Relaxed structures: C2/m CuNbO3(110) on F-43m CdTe(100)

1 cell of CuNbO3(110) on 2 of CdTe(100), with [001] along [001]; the film is strained by +3.3% and −2.6% in the plane and −0.1% along its normal. The learned potential PET-MAD placed the film on the substrate, for up to three pairs of terminations. DFT then relaxed up to 6 Å on each side of the interface, with the rest of the substrate held and the rest of the film rigid, and the same atoms of each slab alone.

The interface (14 Cd, 16 Cu, 16 Nb, 48 O and 14 Te atoms), relaxed in r2SCAN+rVV10:
108
Lattice="4.6152 4.6152 0 -4.6152 4.6152 0 0 0 60.48" pbc="T T F"
Cd 2.305 2.304 7.343
Te -0.323 2.311 7.379
Te 0.319 6.923 7.375
Cd 0 0.001 9.055
Cd 0 4.618 9.059
Te -2.309 4.63 10.705
Te 2.308 4.602 10.705
Cd -2.308 2.308 12.33
Cd 2.308 2.308 12.33
Te 0 2.308 13.962
Te 0 6.923 13.962
Cd 0 0 15.594
Cd 0 4.615 15.594
Te -2.308 4.615 17.226
Te 2.308 4.615 17.226
Cd -2.308 2.308 18.857
Cd 2.308 2.308 18.857
Te 0 2.308 20.489
Te 0 6.923 20.489
Cd 0 0 22.121
Cd 0 4.615 22.121
Te -2.291 4.6 23.727
Te 2.283 4.527 23.754
Cd 2.312 6.872 25.3
Cd -2.247 6.822 25.448
Te 0.071 7.36 26.894
Te -0.064 2.063 27.114
Cd 0.042 4.752 27.486
O -2.044 5.153 28.435
O 2.013 4.92 29.136
O 0.175 8.779 29.736
Cu 1.595 3.346 29.94
Nb 3.484 5.684 29.898
O -1.759 2.872 30.036
Nb -2.519 4.633 30.039
Cu -0.46 7.177 30.403
O 0.913 1.791 30.607
O -0.973 5.511 31.015
O 3.433 5.431 31.819
O -3.006 4.521 32.243
Cu 2.94 3.768 32.429
Nb 0.536 1.646 32.688
O -0.246 3.362 32.71
Cu 0.962 7.573 32.868
Nb -1.006 5.105 33.008
O -2.288 6.811 33.154
O 0.454 6.002 33.537
O -0.044 0.966 34.337
O -1.76 4.587 34.733
O 2.365 4.205 35.506
O 0.555 8.029 35.974
Nb 3.867 5.01 36.062
Cu 1.9 2.643 36.243
O -1.468 2.202 36.355
Nb -2.195 3.909 36.423
Cu -0.062 6.449 36.691
O -3.361 5.698 36.887
O -0.602 4.792 37.284
O 3.83 4.751 38.077
O -2.643 3.847 38.473
Cu -1.323 7.706 38.663
Nb 0.809 1.019 38.939
O 0.068 2.723 39
Cu 1.339 6.894 39.113
Nb -0.643 4.526 39.299
O -1.945 6.133 39.386
O 0.857 5.34 39.847
O -4.245 4.96 40.628
O -1.345 3.965 41.025
O 2.779 3.583 41.797
O 0.969 7.407 42.265
Nb 4.281 4.389 42.353
Cu -2.301 6.637 42.534
O -1.054 1.58 42.646
Nb -1.781 3.287 42.714
Cu 0.352 5.828 42.983
O -2.947 5.077 43.178
O -0.188 4.171 43.575
O -0.371 8.745 44.368
O -2.229 3.225 44.765
Cu -0.908 7.084 44.955
Nb -3.392 5.013 45.23
O 0.482 2.101 45.292
Cu 1.754 6.272 45.404
Nb -0.229 3.905 45.59
O -1.531 5.511 45.677
O 1.271 4.718 46.139
O -3.831 4.338 46.92
O -0.931 3.344 47.316
O -1.428 7.504 48.115
O 1.297 6.698 48.393
Nb 0.022 8.416 48.652
Cu -1.91 5.913 48.782
O -0.75 0.913 48.922
Nb -1.574 2.619 48.917
Cu 0.741 5.084 49.078
O -2.569 4.357 49.424
O 0.339 3.388 49.69
O 0.049 7.947 50.616
O -1.807 2.482 50.977
Cu -0.475 6.257 51.218
Nb 0.257 3.183 51.551
Cu 2.226 5.485 51.605
Nb -3.05 4.189 51.696
O 0.693 1.342 51.852
O -1.071 4.656 51.99
O 1.723 3.911 52.308
O 1.231 7.997 53.166

The strained slab of C2/m CuNbO3(110) alone (16 Cu, 16 Nb and 48 O atoms), relaxed in r2SCAN+rVV10:
80
Lattice="4.6152 4.6152 0 -4.6152 4.6152 0 0 0 38.4" pbc="T T F"
O -2.222 5.515 6.857
O 1.903 4.999 7.73
O 0.087 8.85 8.039
O -1.674 2.939 8.179
Nb -2.546 4.694 8.318
Cu 1.461 3.416 8.45
Nb 3.384 5.708 8.468
Cu -0.536 7.271 8.809
O 0.81 1.813 9.032
O -1.051 5.581 9.398
O 3.294 5.519 10.337
O -3.042 4.545 10.591
Cu 2.884 3.815 10.913
Nb 0.57 1.671 11.099
O -0.253 3.38 11.087
Cu 0.928 7.598 11.221
Nb -1.026 5.102 11.367
O -2.295 6.828 11.616
O 0.429 6.016 11.88
O -0.056 0.955 12.711
O -1.771 4.576 13.107
O 2.353 4.194 13.879
O 0.544 8.018 14.347
Nb 3.856 4.999 14.435
Cu 1.889 2.632 14.617
O -1.479 2.191 14.729
Nb -2.207 3.898 14.796
Cu -0.074 6.438 15.065
O -3.373 5.687 15.26
O -0.614 4.781 15.657
O 3.819 4.74 16.45
O -2.655 3.836 16.847
Cu -1.334 7.695 17.037
Nb 0.797 1.008 17.312
O 0.057 2.712 17.374
Cu 1.328 6.883 17.486
Nb -0.655 4.515 17.673
O -1.957 6.122 17.759
O 0.846 5.328 18.221
O -4.257 4.949 19.002
O -1.357 3.954 19.398
O 2.767 3.572 20.17
O 0.958 7.396 20.638
Nb 4.27 4.378 20.727
Cu -2.312 6.626 20.908
O -1.065 1.569 21.02
Nb -1.792 3.276 21.088
Cu 0.341 5.817 21.356
O -2.958 5.066 21.552
O -0.2 4.16 21.948
O -0.382 8.733 22.741
O -2.241 3.214 23.138
Cu -0.92 7.073 23.328
Nb -3.404 5.002 23.604
O 0.471 2.09 23.665
Cu 1.742 6.261 23.778
Nb -0.241 3.893 23.964
O -1.542 5.5 24.05
O 1.26 4.707 24.512
O -3.842 4.327 25.293
O -0.943 3.333 25.689
O -1.44 7.493 26.489
O 1.286 6.687 26.767
Nb 0.01 8.405 27.025
Cu -1.922 5.902 27.155
O -0.762 0.902 27.295
Nb -1.585 2.608 27.29
Cu 0.729 5.073 27.451
O -2.581 4.346 27.798
O 0.328 3.377 28.063
O 0.038 7.936 28.989
O -1.818 2.471 29.351
Cu -0.487 6.246 29.591
Nb 0.245 3.172 29.924
Cu 2.215 5.474 29.978
Nb -3.062 4.178 30.07
O 0.682 1.331 30.226
O -1.083 4.645 30.364
O 1.712 3.9 30.682
O 1.22 7.986 31.54

The interface (14 Cd, 16 Cu, 16 Nb, 48 O and 14 Te atoms), relaxed in r2SCAN+rVV10:
108
Lattice="4.6152 4.6152 0 -4.6152 4.6152 0 0 0 60.48" pbc="T T F"
Te -0.323 2.311 6.936
Cd 2.305 2.304 6.9
Te 0.319 6.923 6.931
Cd 0 0.001 8.612
Cd 0 4.618 8.615
Te -2.309 4.63 10.262
Te 2.308 4.602 10.262
Cd -2.308 2.308 11.887
Cd 2.308 2.308 11.887
Te 0 2.308 13.519
Te 0 6.923 13.519
Cd 0 0 15.151
Cd 0 4.615 15.151
Te -2.308 4.615 16.782
Te 2.308 4.615 16.782
Cd -2.308 2.308 18.414
Cd 2.308 2.308 18.414
Te 0 2.308 20.046
Te 0 6.923 20.046
Cd 0 0 21.677
Cd 0 4.615 21.677
Te 2.295 4.533 23.316
Te -2.295 4.568 23.283
Cd -2.175 2.248 24.89
Cd -2.329 6.808 24.968
Te 0.056 7.256 26.368
Te -0.005 2.126 26.734
Cd 0.339 4.756 27.427
O 2.308 4.896 28.825
Cu -0.447 7.122 28.997
O -1.15 5.426 29.277
O 0.339 8.777 29.351
Cu 1.715 3.322 29.5
Nb -0.935 1.182 29.719
O -1.784 2.865 29.762
O 0.994 1.774 30.123
Nb -2.573 4.621 30.102
O 3.427 5.307 31.517
O -2.665 4.436 32.003
O 1.255 3.963 32.724
Nb 2.792 4.735 33.237
O -0.503 7.752 33.153
Cu 0.806 2.394 33.442
O 2.083 6.557 33.549
Nb -3.26 3.642 33.626
Cu -1.147 6.193 33.905
O 0.191 0.816 34.074
O -1.668 4.517 34.479
O 2.765 4.476 35.272
O 0.906 8.187 35.669
Cu 2.227 2.816 35.859
Nb -0.257 0.744 36.135
O -0.997 2.448 36.196
Cu 0.274 6.619 36.308
Nb -1.709 4.251 36.495
O -3.011 5.858 36.581
O -0.209 5.065 37.043
O 3.92 4.685 37.824
O -2.411 3.69 38.22
O 1.713 3.308 38.992
Nb 3.216 4.114 39.549
O -0.096 7.132 39.461
Cu 1.249 1.747 39.73
O 2.496 5.92 39.842
Nb -2.847 3.012 39.91
Cu -0.714 5.553 40.179
O -4.013 4.802 40.374
O -1.254 3.896 40.77
O 3.179 3.854 41.564
O 1.32 7.566 41.96
Cu -1.974 6.809 42.15
Nb -4.458 4.738 42.426
O -0.583 1.826 42.487
Cu 0.688 5.997 42.6
Nb -1.295 3.63 42.786
O -2.596 5.236 42.873
O 0.206 4.443 43.334
O -0.281 8.679 44.115
O -1.997 3.069 44.512
O 2.127 2.687 45.284
O 0.318 6.511 45.752
Nb -0.985 8.108 45.84
Cu -2.952 5.741 46.021
O 2.91 5.299 46.133
Nb 2.183 7.006 46.201
Cu -0.299 4.931 46.47
O -3.598 4.18 46.665
O -0.84 3.275 47.062
O -1.022 7.848 47.855
O 1.733 6.938 48.25
Cu -1.552 6.174 48.431
Nb -4.048 4.105 48.707
O -0.18 1.179 48.828
Cu 1.144 5.342 48.872
Nb -0.847 3.036 49.064
O -2.185 4.606 49.181
O 0.705 3.766 49.596
O 0.036 7.919 50.368
O -1.551 2.472 50.791
Nb -0.222 7.751 52.243
Nb -1.823 1.976 52.547
O 0.893 5.937 52.478
O 3.588 4.851 52.593
O -1.683 6.817 52.742
Cu 0.124 4.37 53.035
Cu -2.386 5.197 53.013
O -3.155 3.562 53.134
O -0.587 2.805 53.598

The strained slab of C2/m CuNbO3(110) alone (16 Cu, 16 Nb and 48 O atoms), relaxed in r2SCAN+rVV10:
80
Lattice="4.6152 4.6152 0 -4.6152 4.6152 0 0 0 38.4" pbc="T T F"
O 2.499 4.917 6.754
Cu 1.79 3.356 7.316
O 0.418 8.759 7.27
Cu -0.298 7.132 7.495
O 1.056 1.747 7.748
O -1.644 2.885 7.677
Nb -0.873 1.126 7.78
O -0.977 5.535 7.82
Nb -2.461 4.57 8.113
O 3.483 5.315 9.586
O -2.763 4.396 9.986
O 1.25 3.958 10.77
O -0.515 7.744 11.208
Nb 2.787 4.726 11.284
Cu 0.805 2.396 11.506
O 2.082 6.556 11.58
Nb -3.269 3.636 11.658
Cu -1.155 6.181 11.945
O 0.189 0.81 12.12
O -1.675 4.507 12.516
O 2.757 4.466 13.309
O 0.899 8.177 13.706
Cu 2.219 2.806 13.895
Nb -0.264 0.734 14.171
O -1.005 2.438 14.233
Cu 0.266 6.609 14.345
Nb -1.716 4.241 14.531
O -3.018 5.848 14.618
O -0.216 5.055 15.08
O 3.912 4.675 15.861
O -2.418 3.68 16.257
O 1.706 3.298 17.029
O -0.104 7.122 17.497
Nb 3.208 4.104 17.585
Cu 1.241 1.737 17.767
Nb -2.854 3.002 17.946
O 2.488 5.91 17.879
Cu -0.721 5.543 18.215
O -4.02 4.792 18.41
O -1.261 3.886 18.807
O 3.172 3.844 19.6
O 1.313 7.556 19.997
Cu -1.982 6.799 20.187
O -0.591 1.816 20.524
Nb -4.465 4.728 20.462
Cu 0.681 5.987 20.636
Nb -1.302 3.619 20.823
O -2.604 5.226 20.909
O 0.198 4.433 21.371
O -0.289 8.669 22.152
O -2.004 3.059 22.548
O 2.12 2.677 23.32
O 0.311 6.501 23.788
Nb -0.993 8.098 23.877
Cu -2.96 5.731 24.058
O 2.903 5.289 24.17
Nb 2.175 6.996 24.238
Cu -0.307 4.921 24.506
O -3.606 4.17 24.702
O -0.847 3.265 25.099
O -1.03 7.838 25.892
O 1.725 6.928 26.286
Cu -1.559 6.164 26.468
Nb -4.056 4.095 26.743
O -0.187 1.169 26.864
Cu 1.136 5.332 26.908
Nb -0.855 3.026 27.101
O -2.192 4.596 27.218
O 0.698 3.756 27.632
O 0.029 7.909 28.404
O -1.558 2.462 28.827
Nb -0.23 7.741 30.28
O 0.885 5.928 30.515
Nb -1.83 1.966 30.584
O 3.58 4.84 30.629
O -1.69 6.807 30.779
Cu -2.393 5.187 31.05
Cu 0.117 4.36 31.072
O -3.163 3.552 31.17
O -0.595 2.795 31.634

The interface (14 Cd, 16 Cu, 16 Nb, 48 O and 14 Te atoms), relaxed in r2SCAN+rVV10:
108
Lattice="4.6152 4.6152 0 -4.6152 4.6152 0 0 0 64" pbc="T T F"
Te -0.024 2.299 7.711
Cd 0.002 0.595 9.782
Cd 0.013 4.02 9.772
Te -2.304 4.622 11.296
Te 2.309 4.622 11.307
Cd -2.283 6.926 12.951
Cd 2.286 6.935 12.953
Te 0 2.308 14.573
Te 0 6.923 14.573
Cd 0 0 16.205
Cd 0 4.615 16.205
Te -2.308 4.615 17.837
Te 2.308 4.615 17.837
Cd -2.308 2.308 19.469
Cd 2.308 2.308 19.469
Te 0 2.308 21.1
Te 0 6.923 21.1
Cd 0 0 22.732
Cd 0 4.615 22.732
Te -2.308 4.615 24.364
Te 2.308 4.615 24.364
Cd 2.185 6.928 25.95
Cd -2.21 6.946 26.029
Te -0.062 2.267 27.495
Te 0.041 6.594 27.72
Cd -4.088 4.436 28.79
Cd -0.288 4.007 29.645
Te -2.355 5.525 30.596
O 0.657 3.497 31.54
O 0.411 7.478 32.282
O -0.362 1.049 32.781
Nb -3.453 4.311 33.037
Cu -1.168 7.016 33.033
Nb 0.142 2.971 33.173
O -1.636 3.641 33.221
Cu 2.696 5.025 33.565
O -2.739 6.414 33.76
O 1.016 4.506 34.15
O -3.72 4.332 34.97
O -0.004 2.493 35.356
Cu -0.757 8.436 35.591
O -1.156 5.246 35.838
Nb -2.871 6.025 35.825
Cu -1.567 1.845 35.987
Nb 0.588 4.486 36.145
O 2.282 3.207 36.305
O 1.479 5.954 36.666
O -3.564 5.459 37.474
O 0.057 3.744 37.87
O -0.326 7.868 38.642
O -1.117 1.443 39.11
Nb -4.135 4.755 39.198
Cu 2.728 2.788 39.38
O -2.329 4.035 39.492
Nb -0.621 3.308 39.559
Cu 1.919 5.441 39.828
O 1.168 2.142 40.023
O 0.262 4.901 40.42
O -4.395 4.718 41.213
O -0.683 2.86 41.61
Cu 3.176 4.18 41.8
Nb 1.104 1.697 42.075
O -1.808 5.571 42.137
Cu 2.364 6.842 42.249
Nb -0.004 4.86 42.436
O 1.603 3.558 42.522
O 0.809 6.36 42.984
O 0.43 1.258 43.765
O -0.565 4.158 44.161
O -0.947 8.282 44.933
O -1.738 1.857 45.401
Nb -0.141 0.554 45.49
Cu 2.107 3.202 45.671
O -2.95 4.449 45.783
Nb -1.243 3.722 45.851
Cu 1.298 5.855 46.119
O 0.547 2.556 46.315
O -0.359 5.315 46.711
O -0.401 0.517 47.505
O -1.305 3.274 47.901
Cu 2.554 4.595 48.091
Nb 0.483 2.111 48.367
O -2.429 5.985 48.428
Cu 1.742 7.257 48.541
Nb -0.626 5.274 48.727
O 0.981 3.972 48.813
O 0.188 6.774 49.275
O -0.192 1.672 50.056
O -1.186 4.572 50.453
O 2.974 4.075 51.252
O 2.168 6.8 51.53
Nb -0.729 0.91 51.788
Cu 1.383 3.593 51.918
Nb -1.911 3.929 52.053
O -3.617 4.753 52.058
Cu 0.554 6.244 52.214
O -0.173 2.934 52.561
O -1.142 5.842 52.826
O 3.417 5.552 53.752
O -2.048 3.696 54.114
Cu 1.727 5.028 54.355
Nb -1.347 5.76 54.687
Cu 0.955 7.729 54.741
Nb -0.341 2.453 54.833
O 1.427 1.581 54.989
O 0.125 4.432 55.127
O -0.619 7.226 55.444
O -1.148 2.119 56.303
